Relaxed point defects in CaSr2PtAsTe2 (P63/mmc)

Each is one defect in a periodic cell, named by the atoms that it adds and removes. Nearby atoms may have rearranged, and its site needn't be the most stable one. Unless it was free, the lattice is the bulk crystal's, which may come from another functional.

One Ca vacancy (As14Ca13Pt14Sr28Te28), relaxed in r2SCAN:
97
Lattice="-8.7941 -7.6159 0 -2.1985 11.4239 0 4.3971 -7.6159 -24.5958" pbc="T T T"
Te -2.198 -8.885 -22.765
Te -4.398 -12.698 -22.698
Te -4.402 -5.074 -22.698
Te -0.012 -5.069 -22.738
Te -2.185 -1.263 -22.738
Te 2.197 -1.284 -22.738
Te 0.005 2.541 -22.698
Sr -4.388 -10.154 -20.682
Sr -2.203 -6.354 -20.683
Sr 2.21 -6.354 -20.699
Sr -4.41 -2.545 -20.699
Sr 0 -2.539 -20.675
Sr -2.203 1.277 -20.682
Sr 2.199 1.283 -20.699
Pt -2.198 -8.885 -18.438
As -4.398 -7.617 -18.438
As 0 -7.614 -18.439
Pt -4.396 -5.076 -18.434
Pt 0 -5.076 -18.443
As -6.596 -3.808 -18.443
As -2.198 -3.807 -18.443
As 2.197 -3.808 -18.443
Pt -6.597 -1.269 -18.434
Pt -2.198 -1.27 -18.443
Pt 2.197 -1.269 -18.443
As -4.396 -0.001 -18.438
As 0 -0.001 -18.443
Pt 0 2.537 -18.434
Sr -4.398 -10.158 -16.242
Sr -6.596 -6.344 -16.243
Sr -2.201 -6.344 -16.242
Sr -4.399 -2.54 -16.243
Sr 0 -2.539 -16.242
Sr -2.196 1.27 -16.241
Sr 0.002 5.077 -16.244
Te -6.595 -8.885 -14.163
Te -4.397 -5.077 -14.16
Te 0 -5.077 -14.163
Te -6.596 -1.27 -14.161
Te -2.199 -1.27 -14.163
Te -4.397 2.539 -14.163
Te 0 2.54 -14.161
Ca -4.397 -7.616 -12.298
Ca -6.595 -3.808 -12.296
Ca -2.198 -3.808 -12.297
Ca 2.199 -3.808 -12.298
Ca -4.397 0 -12.298
Ca 0 0 -12.3
Ca -2.199 3.808 -12.298
Te -6.596 -6.348 -10.435
Te -2.199 -6.347 -10.432
Te -4.396 -2.538 -10.432
Te 0 -2.538 -10.435
Te -6.596 1.269 -10.433
Te -2.198 1.269 -10.435
Te 0 5.077 -10.432
Sr -6.598 -8.885 -8.352
Sr -4.4 -5.078 -8.354
Sr -6.596 -1.269 -8.354
Sr -2.196 -1.268 -8.352
Sr -4.395 2.536 -8.354
Sr 0 2.536 -8.353
Sr -2.198 6.35 -8.354
Pt -6.596 -6.345 -6.161
As -6.596 -3.807 -6.153
As -2.2 -3.807 -6.157
Pt -8.793 -2.539 -6.153
Pt -4.398 -2.538 -6.153
Pt 0.001 -2.539 -6.161
As -8.793 0 -6.153
As -4.398 -0.001 -6.153
As 0 0 -6.153
Pt -6.596 1.268 -6.153
Pt -2.199 1.268 -6.161
As -6.596 3.806 -6.157
As -2.197 3.809 -6.158
Pt -4.397 5.077 -6.158
Sr -8.795 -5.091 -3.897
Sr -4.392 -5.085 -3.913
Sr -6.596 -1.269 -3.921
Sr -2.186 -1.263 -3.897
Sr -8.806 2.546 -3.897
Sr -4.393 2.546 -3.913
Sr -2.207 6.346 -3.913
Te -6.601 -6.349 -1.897
Te -8.793 -2.524 -1.857
Te -4.411 -2.545 -1.857
Te -6.583 1.261 -1.857
Te -2.194 1.266 -1.897
Te -2.198 8.89 -1.898
Te -4.397 5.077 -1.831
Ca -6.635 -3.872 0.001
Ca -4.321 -0.002 0.001
Ca -8.83 0.067 0.001
Ca -2.162 3.741 -0.001
Ca -6.671 3.81 -0.001
Ca -4.358 7.68 -0.001
